Relaxed point defects in Nb5Sn6Ni6 (Cm)

Each is one defect in a periodic cell, named by the atoms that it adds and removes. Nearby atoms may have rearranged, and its site needn't be the most stable one. Unless it was free, the lattice is the bulk crystal's, which may come from another functional.

One interstitial H atom (HNb15Ni18Sn18), relaxed in r2SCAN with the lattice free:
52
Lattice="1.2238 -6.2916 6.8558 1.218 6.2961 6.861 -12.1301 0.0027 -6.8721" pbc="T T T"
Nb -9.65 0.017 -3.47
Ni -7.241 -0.022 -2.765
Ni -10.903 -2.089 -2.595
Ni -10.89 2.071 -2.589
Sn -8.416 -2.024 -1.674
Sn -4.938 -0.018 -1.667
Sn -8.342 1.936 -1.562
Nb -10.893 -2.089 -0.022
Nb -10.891 2.081 -0.006
Nb -3.64 2.081 -0.01
Nb -7.256 4.191 -0.003
Ni -8.562 -2.286 0.873
Ni -4.666 -0.015 0.895
Ni -8.55 2.242 0.933
Sn -9.84 -4.415 1.519
Sn -6.134 -1.955 1.622
Sn -9.481 -0.022 1.566
Sn -2.214 -0.014 1.557
Sn -6.134 1.93 1.643
Sn -9.764 4.341 1.635
H -8.331 -4.178 3.279
Nb -4.848 -4.185 3.393
Nb -8.449 -2.142 3.386
Nb -1.203 -2.124 3.399
Nb -4.805 -0.02 3.399
Nb -8.48 2.106 3.414
Nb -1.211 2.103 3.395
Nb -4.84 4.16 3.401
Ni -9.671 -0.009 4.089
Ni -2.404 -0.011 4.084
Ni -2.408 -4.213 4.263
Ni -6.035 -2.115 4.281
Ni -6.038 2.074 4.274
Ni -2.41 4.186 4.273
Sn 0.069 -4.295 5.192
Sn -3.556 -2.018 5.197
Sn -7.357 -0.017 5.187
Sn -0.102 0 5.205
Sn -3.559 1.993 5.198
Sn 0.078 4.26 5.196
Nb -6.035 2.082 6.859
Nb -2.395 4.187 6.855
Ni -0.1 -4.04 7.726
Ni -3.696 -2.267 7.748
Ni -7.078 -0.012 7.737
Ni -3.691 2.249 7.747
Ni 0.196 0 7.764
Ni -0.051 4.027 7.753
Sn -4.623 -0.009 8.423
Sn -1.282 -1.94 8.488
Sn -1.277 1.935 8.496
Nb 0.054 -0.014 10.263
